Relaxed structures from a DFT study of an adlayer of (CH3)3CN on N-terminated ε-TaN(10-11)

They can include metastable forms and reference structures, such as a clean host or a free molecule. Learned potentials proposed many of the starting structures, and made any amorphous part.

A slab (84 N and 84 Ta atoms), relaxed in rev-vdW-DF2 with the first 98 atoms held:
168
Lattice="14.9646 0 0 -5.2147 13.088 0 0 0 27.5" pbc="T T F"
N 11.251 1.442 6
N 1.955 3.312 6
N 7.623 5.182 6
N -1.673 7.051 6
N 3.996 8.921 6
N 9.664 10.791 6
N 0.368 12.661 6
Ta 7.607 0.112 6.553
Ta 13.276 1.981 6.553
Ta 3.98 3.851 6.553
Ta 9.648 5.721 6.553
Ta 0.352 7.59 6.553
Ta 6.02 9.46 6.553
Ta -3.276 11.33 6.553
N 3.023 0.073 6.961
Ta 1.599 1.541 6.961
N 8.692 1.943 6.961
Ta 7.267 3.411 6.961
N -0.604 3.812 6.961
Ta -2.029 5.281 6.961
N 5.064 5.682 6.961
Ta 3.64 7.15 6.961
N 10.732 7.552 6.961
Ta 9.308 9.02 6.961
N 1.436 9.422 6.961
Ta 0.012 10.89 6.961
N 7.105 11.291 6.961
Ta 5.68 12.76 6.961
Ta 4.886 1.101 7.369
Ta 10.555 2.971 7.369
Ta 1.259 4.841 7.369
Ta 6.927 6.711 7.369
Ta -2.369 8.58 7.369
Ta 3.3 10.45 7.369
Ta 8.968 12.32 7.369
N -0.182 1.239 7.922
N 5.487 3.109 7.922
N 11.155 4.979 7.922
N 1.859 6.848 7.922
N 7.527 8.718 7.922
N -1.769 10.588 7.922
N 3.9 12.457 7.922
N 6.716 0.673 8.447
N 12.385 2.542 8.447
N 3.089 4.412 8.447
N 8.757 6.282 8.447
N -0.539 8.151 8.447
N 5.129 10.021 8.447
N -4.167 11.891 8.447
Ta 8.741 1.212 9
Ta -0.555 3.081 9
Ta 5.113 4.951 9
Ta 10.782 6.821 9
Ta 1.486 8.69 9
Ta 7.154 10.56 9
Ta -2.142 12.43 9
Ta 12.029 0.772 9.408
N 4.157 1.173 9.408
Ta 2.733 2.641 9.408
N 9.826 3.043 9.408
Ta 8.401 4.511 9.408
N 0.529 4.912 9.408
Ta -0.895 6.381 9.408
N 6.198 6.782 9.408
Ta 4.773 8.251 9.408
N -3.098 8.652 9.408
Ta 10.442 10.12 9.408
N 2.57 10.521 9.408
Ta 1.146 11.99 9.408
N 8.239 12.391 9.408
Ta 0.352 0.332 9.816
Ta 6.02 2.201 9.816
Ta 11.689 4.071 9.816
Ta 2.393 5.941 9.816
Ta 8.061 7.811 9.816
Ta -1.235 9.68 9.816
Ta 4.433 11.55 9.816
N 10.248 0.469 10.369
N 0.952 2.339 10.369
N 6.62 4.209 10.369
N 12.289 6.078 10.369
N 2.993 7.948 10.369
N 8.661 9.818 10.369
N -0.635 11.688 10.369
N 7.85 1.772 10.894
N -1.446 3.642 10.894
N 4.223 5.512 10.894
N 9.891 7.382 10.894
N 0.595 9.251 10.894
N 6.263 11.121 10.894
N -3.033 12.991 10.894
Ta 4.206 0.442 11.447
Ta 9.875 2.312 11.447
Ta 0.579 4.181 11.447
Ta 6.247 6.051 11.447
Ta -3.049 7.921 11.447
Ta 2.619 9.79 11.447
Ta 8.288 11.66 11.447
N 14.591 0.395 11.857
Ta 13.178 1.866 11.853
N 5.295 2.264 11.857
Ta 3.883 3.736 11.853
N 10.963 4.134 11.857
Ta 9.551 5.605 11.852
N 1.666 6.005 11.857
Ta 0.254 7.475 11.853
N 7.335 7.874 11.857
Ta 5.923 9.345 11.853
N -1.961 9.743 11.857
Ta -3.373 11.215 11.853
N 3.708 11.613 11.857
Ta 2.296 13.084 11.853
Ta 1.487 1.43 12.267
Ta 7.155 3.3 12.267
Ta 12.824 5.169 12.267
Ta 3.528 7.039 12.267
Ta 9.196 8.909 12.267
Ta -0.1 10.778 12.267
Ta 5.568 12.648 12.267
N 11.391 1.575 12.795
N 2.095 3.445 12.795
N 7.763 5.314 12.794
N -1.533 7.184 12.795
N 4.135 9.054 12.795
N 9.804 10.923 12.795
N 0.508 12.793 12.795
N 3.303 0.959 13.34
N 8.971 2.827 13.34
N -0.325 4.698 13.34
N 5.344 6.567 13.34
N 11.011 8.437 13.34
N 1.716 10.307 13.34
N 7.384 12.177 13.34
Ta 5.376 1.608 13.934
Ta 11.044 3.478 13.933
Ta 1.748 5.348 13.933
Ta 7.417 7.217 13.934
Ta -1.879 9.087 13.933
Ta 3.789 10.956 13.934
Ta 9.457 12.826 13.933
Ta 8.556 1.031 14.27
N 0.763 1.556 14.323
Ta -0.741 2.901 14.27
N 6.431 3.425 14.323
Ta 4.929 4.771 14.27
N 12.1 5.296 14.323
Ta 10.597 6.641 14.27
N 2.803 7.166 14.323
Ta 1.3 8.511 14.27
N 8.472 9.035 14.323
Ta 6.969 10.381 14.27
N -0.824 10.904 14.323
Ta -2.327 12.25 14.27
N 4.844 12.774 14.323
Ta 11.952 0.744 14.595
Ta 2.656 2.614 14.595
Ta 8.324 4.483 14.595
Ta -0.972 6.353 14.595
Ta 4.696 8.222 14.596
Ta 10.365 10.092 14.595
Ta 1.068 11.962 14.595
N 6.8 0.701 15.156
N 12.468 2.571 15.155
N 3.173 4.441 15.155
N 8.84 6.31 15.155
N -0.456 8.18 15.155
N 5.213 10.05 15.155
N -4.082 11.92 15.154
